Relaxed structures from a DFT study of these cases:
- a 2-atom Ta cluster on monolayer MoS2
- a single Ta adatom on monolayer MoS2
- a 3-atom Ta cluster on monolayer MoS2
- a 4-atom Ta cluster on monolayer MoS2
- a 5-atom Ta cluster on monolayer MoS2
- a 6-atom Ta cluster on monolayer MoS2

They can include metastable forms and reference structures, such as a clean host or a free molecule. Learned potentials proposed many of the starting structures, and made any amorphous part.

A slab (Mo16S32Ta5, net moment 0.9 μB), relaxed in rev-vdW-DF2:
53
Lattice="12.6803 0 0 6.3402 10.9815 0 0 0 21.5842" pbc="T T F"
S 3.188 3.658 1.918
S 4.763 6.41 1.923
S 14.272 6.423 1.918
S 1.55 0.922 1.973
S 4.759 0.903 1.972
S 7.952 0.93 2.001
S 11.103 0.923 2.044
S 6.357 3.615 1.964
S 12.646 3.641 1.967
S 9.521 3.663 2.044
S 7.94 6.384 1.969
S 11.083 6.372 1.973
S 6.328 9.175 1.969
S 9.512 9.152 1.96
S 12.672 9.161 1.972
S 15.82 9.189 1.964
Mo 3.136 0.03 3.5
Mo 6.364 0.014 3.544
Mo 4.735 2.749 3.53
Mo 1.61 2.789 3.513
Mo 6.316 5.449 3.506
Mo 3.17 5.491 3.49
Mo 12.731 5.491 3.512
Mo 7.915 8.23 3.485
Mo 11.104 8.192 3.5
Mo 14.258 8.216 3.53
Mo 17.387 8.236 3.506
Mo 7.915 2.746 3.588
Mo 11.116 2.757 3.605
Mo 9.51 5.518 3.565
Mo 6.364 10.968 3.565
Mo 15.846 10.972 3.588
S 3.181 3.695 5.091
S 6.3 3.653 5.122
S 12.73 3.689 5.114
S 4.731 6.392 5.058
S 14.301 6.398 5.091
S 15.824 9.12 5.122
S 9.536 9.166 5.058
S 4.76 0.912 5.154
S 7.923 0.914 5.16
S 11.125 0.896 5.202
S 9.509 3.696 5.202
S 7.795 6.34 5.199
S 6.219 9.072 5.198
S 12.68 9.157 5.154
S 1.605 1.126 5.275
S 11.288 6.317 5.275
Ta 8.046 8.306 6.642
Ta 9.507 5.875 6.731
Ta 10.874 8.15 6.669
Ta 6.671 10.787 6.731
Ta 9.325 10.832 6.67

A slab (Mo16S32Ta5, net moment 1 μB), relaxed in PBEsol:
53
Lattice="12.5632 0 0 6.2816 10.8801 0 0 0 21.3849" pbc="T T F"
S 10.993 0.887 1.948
S 9.428 3.603 1.923
S 12.559 3.603 1.924
S 7.866 6.371 1.94
S 10.993 6.359 1.919
S 14.12 6.37 1.94
S 1.563 0.896 1.961
S 4.711 0.923 1.976
S 7.859 0.895 1.96
S 3.146 3.617 1.971
S 6.276 3.616 1.97
S 4.711 6.347 1.99
S 6.296 9.054 1.971
S 9.421 9.085 1.953
S 12.563 9.085 1.953
S 15.69 9.054 1.97
Mo 3.14 0.008 3.527
Mo 6.282 0.008 3.527
Mo 7.877 2.724 3.504
Mo 10.993 2.708 3.503
Mo 14.11 2.725 3.506
Mo 6.343 5.442 3.488
Mo 9.441 5.421 3.473
Mo 12.544 5.421 3.473
Mo 15.642 5.442 3.489
Mo 7.879 8.162 3.527
Mo 10.993 8.165 3.503
Mo 14.106 8.162 3.527
Mo 17.274 8.195 3.516
Mo 15.719 10.877 3.518
Mo 18.83 10.877 3.518
Mo 4.711 2.726 3.553
S 10.993 6.331 5.041
S 1.555 0.914 5.073
S 4.711 0.904 5.091
S 7.868 0.914 5.072
S 10.993 0.906 5.085
S 3.112 3.632 5.12
S 6.312 3.63 5.117
S 9.439 3.628 5.059
S 12.546 3.629 5.06
S 4.712 6.322 5.063
S 7.97 6.351 5.13
S 14.014 6.352 5.127
S 9.445 9.076 5.079
S 12.54 9.076 5.079
S 6.33 9.062 5.172
S 15.655 9.062 5.174
Ta 6.235 5.582 6.676
Ta 15.752 5.59 6.679
Ta 4.711 7.985 6.659
Ta 4.708 3.951 7.959
Ta 4.721 6.313 8.702

A slab (Mo16S32Ta5, net moment 1 μB), relaxed in rev-vdW-DF2:
53
Lattice="12.6803 0 0 6.3402 10.9815 0 0 0 21.5842" pbc="T T F"
S 9.516 3.642 1.949
S 12.675 3.642 1.949
S 1.578 0.904 1.982
S 4.755 0.929 1.994
S 7.932 0.904 1.982
S 11.096 0.896 1.969
S 3.172 3.652 1.987
S 6.338 3.652 1.987
S 4.755 6.406 2.01
S 7.944 6.428 1.967
S 11.095 6.416 1.952
S 14.247 6.428 1.967
S 6.355 9.138 1.995
S 15.835 9.138 1.995
S 9.51 9.166 1.979
S 12.68 9.167 1.979
Mo 9.524 -0.001 3.548
Mo 12.666 -0.001 3.549
Mo 7.95 2.749 3.535
Mo 11.095 2.733 3.534
Mo 14.241 2.749 3.535
Mo 6.403 5.494 3.518
Mo 9.528 5.472 3.514
Mo 12.663 5.472 3.514
Mo 15.788 5.493 3.519
Mo 11.095 8.241 3.541
Mo 17.435 8.268 3.546
Mo 3.169 0.009 3.558
Mo 6.341 0.009 3.558
Mo 4.755 2.752 3.575
Mo 7.953 8.235 3.563
Mo 14.237 8.236 3.563
S 1.571 0.923 5.114
S 4.755 0.918 5.129
S 7.939 0.923 5.114
S 11.095 0.916 5.126
S 3.14 3.668 5.148
S 6.37 3.668 5.147
S 9.528 3.656 5.103
S 12.663 3.657 5.103
S 4.756 6.373 5.116
S 11.096 6.392 5.091
S 9.532 9.163 5.124
S 12.658 9.164 5.125
S 8.035 6.407 5.178
S 14.157 6.408 5.178
S 6.388 9.148 5.212
S 15.802 9.149 5.212
Ta 4.755 8.061 6.714
Ta 6.282 5.642 6.758
Ta 15.911 5.639 6.759
Ta 4.757 4.024 8.091
Ta 4.756 6.418 8.788

A slab (Mo16S32Ta6), relaxed in r2SCAN+rVV10:
54
Lattice="12.6896 0 0 6.3448 10.9895 0 0 0 21.6" pbc="T T F"
S 4.758 0.916 1.899
S 4.757 6.4 1.928
S 6.354 9.163 1.925
S 15.852 9.162 1.928
S 1.564 0.946 1.968
S 7.951 0.946 1.971
S 11.103 0.972 1.987
S 3.135 3.667 1.971
S 6.381 3.666 1.971
S 7.979 6.383 1.987
S 14.226 6.382 1.989
S 9.533 9.124 1.967
S 12.674 9.124 1.971
S 9.534 3.673 2.079
S 12.672 3.674 2.079
S 11.104 6.39 2.079
Mo 3.177 0.002 3.427
Mo 6.339 0.001 3.427
Mo 4.757 2.742 3.427
Mo 1.606 2.735 3.55
Mo 6.347 5.526 3.518
Mo 15.86 5.525 3.521
Mo 4.759 8.242 3.477
Mo 7.905 8.225 3.516
Mo 14.301 8.225 3.521
Mo 11.103 8.265 3.55
Mo 15.89 10.976 3.518
Mo 19.006 10.976 3.516
Mo 7.911 2.736 3.551
Mo 11.103 2.716 3.623
Mo 9.49 5.51 3.623
Mo 12.716 5.51 3.624
S 4.762 0.918 4.982
S 11.105 0.867 5.125
S 7.89 6.436 5.125
S 14.317 6.434 5.128
S 4.759 6.451 5.056
S 6.312 9.139 5.055
S 15.897 9.138 5.056
S 1.469 0.814 5.221
S 8.054 0.814 5.232
S 9.455 3.627 5.223
S 12.752 3.625 5.222
S 3.199 3.823 5.238
S 6.318 3.821 5.232
S 11.101 6.484 5.221
S 9.371 9.107 5.221
S 12.841 9.101 5.238
Ta 3.289 0.067 6.587
Ta 6.229 0.065 6.59
Ta 4.757 2.614 6.59
Ta 1.913 2.553 6.659
Ta 7.606 2.56 6.657
Ta 11.099 8.622 6.659

A slab (Mo16S32Ta6, net moment 2 μB), relaxed in r2SCAN+rVV10:
54
Lattice="12.6896 0 0 6.3448 10.9895 0 0 0 21.6" pbc="T T F"
S 4.769 0.928 1.939
S 7.922 0.928 1.94
S 1.546 0.898 2.036
S 11.144 0.898 2.036
S 3.186 3.674 1.976
S 6.345 3.676 1.983
S 9.504 3.675 1.977
S 12.69 3.688 1.974
S 4.766 6.432 2.006
S 7.923 6.432 2.006
S 11.082 6.411 1.983
S 14.296 6.411 1.982
S 9.505 9.14 1.98
S 12.689 9.147 1.953
S 15.874 9.139 1.98
S 6.345 9.183 2.064
Mo 4.765 2.722 3.526
Mo 7.924 2.723 3.527
Mo 11.103 2.766 3.497
Mo 14.276 2.765 3.497
Mo 3.182 5.496 3.549
Mo 12.69 5.528 3.512
Mo 14.263 8.25 3.525
Mo 11.115 8.25 3.526
Mo 9.573 10.983 3.512
Mo 12.69 10.988 3.504
Mo 15.807 10.982 3.513
Mo 0 0 3.623
Mo 6.344 5.499 3.555
Mo 9.508 5.496 3.55
Mo 7.948 8.255 3.583
Mo 17.432 8.254 3.582
S 4.798 0.904 5.08
S 7.892 0.904 5.08
S 6.344 3.645 5.084
S 3.191 3.662 5.137
S 9.498 3.661 5.138
S 12.689 3.658 5.087
S 4.76 6.407 5.113
S 7.928 6.407 5.114
S 9.559 9.168 5.1
S 12.689 9.167 5.079
S 15.82 9.166 5.099
S 11.074 6.421 5.168
S 14.305 6.421 5.165
S 6.345 9.154 5.195
S 1.825 0.861 5.313
S 10.866 0.859 5.313
Ta 12.691 0.3 6.636
Ta 11.25 2.762 6.731
Ta 14.131 2.764 6.729
Ta 12.689 5.307 6.675
Ta 12.693 1.547 8.832
Ta 12.686 3.918 8.827

A slab (Mo16S32Ta6), relaxed in r2SCAN+rVV10:
54
Lattice="12.6896 0 0 6.3448 10.9895 0 0 0 21.6" pbc="T T F"
S 1.581 0.898 1.979
S 4.759 0.915 1.986
S 7.936 0.898 1.978
S 11.104 0.896 2.003
S 3.187 3.675 1.976
S 6.33 3.675 1.976
S 9.51 3.661 2.001
S 12.697 3.661 2.001
S 4.759 6.412 2.005
S 7.918 6.418 2.005
S 11.104 6.422 2.005
S 14.288 6.419 2.006
S 6.344 9.156 2.007
S 9.501 9.161 1.981
S 12.706 9.162 1.981
S 15.863 9.156 2.007
Mo 3.171 -0.001 3.543
Mo 6.346 -0.001 3.543
Mo 1.616 2.735 3.524
Mo 4.759 2.749 3.543
Mo 7.901 2.734 3.523
Mo 11.104 2.726 3.525
Mo 9.505 5.505 3.53
Mo 12.702 5.505 3.53
Mo 11.104 8.274 3.532
Mo 0.011 0 3.558
Mo 9.506 0.001 3.558
Mo 3.179 5.48 3.556
Mo 6.339 5.48 3.556
Mo 4.759 8.241 3.566
Mo 7.939 8.253 3.559
Mo 14.268 8.253 3.559
S 1.602 0.922 5.105
S 4.758 0.916 5.094
S 7.916 0.922 5.105
S 3.177 3.648 5.107
S 6.34 3.647 5.107
S 4.759 6.4 5.111
S 6.351 9.161 5.114
S 9.526 9.172 5.109
S 12.681 9.172 5.11
S 15.856 9.162 5.114
S 11.103 0.898 5.159
S 9.458 3.626 5.164
S 12.749 3.626 5.165
S 7.916 6.417 5.155
S 14.291 6.417 5.155
S 11.103 6.49 5.183
Ta 11.102 2.892 6.756
Ta 9.633 5.42 6.758
Ta 12.575 5.422 6.758
Ta 9.816 3.805 8.871
Ta 12.387 3.805 8.87
Ta 11.101 6.043 8.875

A slab (Mo16S32Ta6), relaxed in r2SCAN+rVV10:
54
Lattice="12.6896 0 0 6.3448 10.9895 0 0 0 21.6" pbc="T T F"
S 12.611 9.098 1.688
S 4.724 0.926 1.83
S 8.021 0.988 1.826
S 14.267 6.364 1.831
S 15.975 9.212 1.818
S 1.589 0.922 1.944
S 3.178 3.664 1.89
S 6.338 3.673 1.904
S 9.53 3.669 1.941
S 12.689 3.671 1.95
S 4.768 6.402 1.895
S 7.919 6.41 1.931
S 11.08 6.351 1.897
S 6.368 9.178 1.935
S 9.456 9.179 1.89
S 11.095 0.919 1.979
Mo 14.308 8.268 3.201
Mo 12.729 10.969 3.204
Mo 11.048 8.217 3.348
Mo 4.747 2.721 3.422
Mo 15.842 5.507 3.419
Mo 4.777 8.222 3.446
Mo 3.231 0.004 3.457
Mo 1.604 2.763 3.489
Mo 7.909 2.769 3.459
Mo 11.099 2.764 3.517
Mo 6.328 5.491 3.481
Mo 9.496 5.494 3.485
Mo 12.715 5.546 3.468
Mo 7.929 8.238 3.485
Mo 6.355 10.987 3.512
Mo 15.796 10.957 3.473
S 12.755 9.146 4.816
S 1.659 0.931 5.03
S 11.06 0.895 5.047
S 6.284 3.621 5.017
S 3.186 3.675 5.001
S 9.492 3.669 5.046
S 12.734 3.722 5.038
S 4.69 6.396 5.017
S 11.148 6.415 5.046
S 15.821 8.987 5.04
S 6.343 9.144 5.04
S 7.729 0.945 5.051
S 7.917 6.41 5.056
S 9.561 9.214 5.071
Ta 5.427 0.188 5.761
Ta 14.089 7.34 5.793
Ta 11.45 8.403 6.589
Ta 14.1 9.951 6.871
S 4.59 1.337 7.643
S 14.611 6.037 7.685
Ta 13.374 7.93 8.395
Ta 11.971 10.325 8.375

A slab (Mo16S32Ta6), relaxed in PBEsol:
54
Lattice="12.5632 0 0 6.2816 10.8801 0 0 0 21.3849" pbc="T T F"
S 1.553 0.942 1.937
S 4.711 0.906 1.891
S 7.868 0.942 1.938
S 10.992 0.965 1.942
S 3.101 3.623 1.938
S 6.321 3.623 1.938
S 4.711 6.333 1.883
S 7.902 6.317 1.942
S 14.084 6.318 1.943
S 9.445 9.034 1.937
S 12.541 9.034 1.938
S 6.293 9.073 1.883
S 15.692 9.073 1.883
S 9.438 3.636 2.035
S 12.548 3.636 2.035
S 10.993 6.329 2.035
Mo 4.711 2.729 3.414
Mo 4.711 8.16 3.435
Mo 9.414 10.875 3.415
Mo 12.571 10.875 3.414
Mo 1.584 2.712 3.523
Mo 7.838 2.712 3.523
Mo 6.283 5.469 3.479
Mo 15.702 5.469 3.479
Mo 7.827 8.143 3.478
Mo 14.158 8.144 3.479
Mo 10.993 8.176 3.523
Mo 15.73 10.867 3.479
Mo 18.818 10.867 3.478
Mo 10.993 2.691 3.581
Mo 9.397 5.455 3.581
Mo 12.588 5.455 3.582
S 4.712 0.907 4.952
S 4.712 6.387 5.021
S 6.247 9.047 5.02
S 15.739 9.047 5.021
S 10.993 0.859 5.09
S 7.811 6.371 5.09
S 14.175 6.371 5.091
S 1.436 0.803 5.189
S 7.988 0.803 5.192
S 9.367 3.595 5.186
S 12.618 3.594 5.186
S 3.163 3.797 5.194
S 6.26 3.796 5.192
S 10.992 6.411 5.186
S 9.265 9.002 5.189
S 12.722 9.001 5.194
Ta 3.247 0.061 6.553
Ta 6.176 0.061 6.554
Ta 1.865 2.548 6.611
Ta 4.711 2.598 6.553
Ta 7.558 2.55 6.611
Ta 10.992 8.501 6.611

A slab (Mo16S32Ta6), relaxed in rev-vdW-DF2:
54
Lattice="12.6803 0 0 6.3402 10.9815 0 0 0 21.5842" pbc="T T F"
S 4.754 0.915 1.905
S 4.754 6.391 1.908
S 6.352 9.158 1.907
S 15.837 9.157 1.908
S 1.567 0.947 1.959
S 7.942 0.947 1.96
S 11.095 0.969 1.965
S 3.132 3.66 1.961
S 6.377 3.659 1.96
S 7.971 6.379 1.965
S 14.219 6.379 1.968
S 9.529 9.119 1.959
S 12.661 9.119 1.961
S 9.528 3.67 2.058
S 12.663 3.671 2.059
S 11.097 6.386 2.059
Mo 4.754 2.75 3.441
Mo 9.505 10.979 3.441
Mo 12.684 10.979 3.441
Mo 6.342 5.521 3.512
Mo 15.849 5.521 3.515
Mo 4.755 8.236 3.468
Mo 7.899 8.219 3.512
Mo 14.291 8.22 3.515
Mo 15.877 10.968 3.512
Mo 18.992 10.967 3.512
Mo 1.6 2.736 3.554
Mo 7.91 2.737 3.553
Mo 11.095 2.713 3.613
Mo 9.483 5.507 3.613
Mo 12.708 5.507 3.615
Mo 11.095 8.254 3.554
S 4.757 0.916 4.991
S 11.095 0.866 5.133
S 4.756 6.449 5.064
S 7.883 6.43 5.133
S 14.308 6.43 5.135
S 6.304 9.13 5.063
S 15.888 9.131 5.064
S 1.454 0.815 5.234
S 8.059 0.815 5.241
S 9.456 3.63 5.226
S 12.734 3.628 5.226
S 3.191 3.828 5.245
S 6.321 3.826 5.241
S 11.094 6.469 5.226
S 9.358 9.088 5.234
S 12.836 9.085 5.245
Ta 3.283 0.065 6.608
Ta 6.228 0.065 6.61
Ta 4.755 2.616 6.61
Ta 1.899 2.562 6.684
Ta 7.614 2.566 6.684
Ta 11.093 8.6 6.684

A slab (Mo16S32Ta6, net moment 2 μB), relaxed in PBEsol:
54
Lattice="12.5632 0 0 6.2816 10.8801 0 0 0 21.3849" pbc="T T F"
S 4.722 0.919 1.899
S 7.842 0.919 1.899
S 3.15 3.635 1.939
S 6.282 3.641 1.944
S 9.413 3.635 1.94
S 10.975 6.344 1.944
S 14.152 6.344 1.944
S 9.411 9.048 1.939
S 15.715 9.048 1.939
S 12.563 9.054 1.914
S 1.526 0.89 1.998
S 11.037 0.89 1.998
S 12.563 3.647 1.953
S 4.718 6.369 1.965
S 7.845 6.369 1.965
S 6.282 9.101 2.023
Mo 1.578 2.732 3.477
Mo 4.716 2.696 3.49
Mo 7.847 2.695 3.49
Mo 10.985 2.732 3.477
Mo 3.15 5.44 3.512
Mo 6.282 5.446 3.516
Mo 9.414 5.44 3.512
Mo 12.563 5.475 3.486
Mo 7.868 8.175 3.543
Mo 11.004 8.166 3.49
Mo 14.123 8.166 3.49
Mo 17.259 8.175 3.543
Mo 9.475 10.874 3.476
Mo 12.563 10.877 3.467
Mo 15.651 10.874 3.476
Mo 12.563 0.004 3.593
S 4.749 0.895 5.048
S 7.814 0.895 5.048
S 6.282 3.609 5.049
S 12.563 9.074 5.046
S 3.168 3.631 5.11
S 9.396 3.631 5.11
S 12.563 3.619 5.051
S 4.714 6.344 5.077
S 7.849 6.344 5.077
S 10.955 6.359 5.131
S 14.171 6.359 5.131
S 9.462 9.079 5.067
S 15.665 9.079 5.067
S 6.282 9.058 5.158
S 1.817 0.85 5.271
S 10.746 0.85 5.271
Ta 12.563 0.278 6.584
Ta 12.563 5.269 6.633
Ta 11.125 2.742 6.699
Ta 14.001 2.742 6.699
Ta 12.563 1.514 8.786
Ta 12.563 3.887 8.791

A slab (Mo16S32Ta6, net moment 2 μB), relaxed in rev-vdW-DF2:
54
Lattice="12.6803 0 0 6.3402 10.9815 0 0 0 21.5842" pbc="T T F"
S 4.765 0.927 1.924
S 7.916 0.927 1.924
S 12.68 9.14 1.936
S 1.545 0.899 2.023
S 11.136 0.899 2.023
S 3.182 3.669 1.962
S 6.34 3.674 1.969
S 9.498 3.669 1.962
S 12.68 3.682 1.968
S 4.762 6.428 1.989
S 7.918 6.428 1.989
S 11.076 6.404 1.966
S 14.284 6.404 1.966
S 9.5 9.134 1.963
S 15.861 9.134 1.963
S 6.34 9.183 2.047
Mo 4.761 2.72 3.525
Mo 7.919 2.72 3.525
Mo 11.09 2.761 3.504
Mo 14.271 2.761 3.504
Mo 3.179 5.49 3.544
Mo 6.34 5.497 3.549
Mo 9.501 5.49 3.544
Mo 12.68 5.524 3.515
Mo 11.107 8.242 3.521
Mo 14.253 8.242 3.522
Mo 9.565 10.975 3.511
Mo 12.68 10.979 3.501
Mo 15.796 10.975 3.511
Mo 12.68 0.005 3.624
Mo 7.943 8.251 3.576
Mo 17.418 8.251 3.576
S 4.795 0.903 5.091
S 7.885 0.903 5.091
S 6.34 3.644 5.093
S 12.68 3.649 5.093
S 4.757 6.404 5.12
S 7.923 6.404 5.121
S 9.552 9.16 5.109
S 12.68 9.158 5.088
S 15.809 9.16 5.109
S 3.195 3.664 5.152
S 9.485 3.664 5.152
S 11.06 6.417 5.173
S 14.301 6.417 5.173
S 6.34 9.143 5.2
S 1.83 0.86 5.322
S 10.85 0.861 5.322
Ta 12.68 0.29 6.644
Ta 12.68 5.308 6.693
Ta 11.235 2.769 6.764
Ta 14.126 2.769 6.764
Ta 12.68 1.529 8.858
Ta 12.68 3.922 8.864
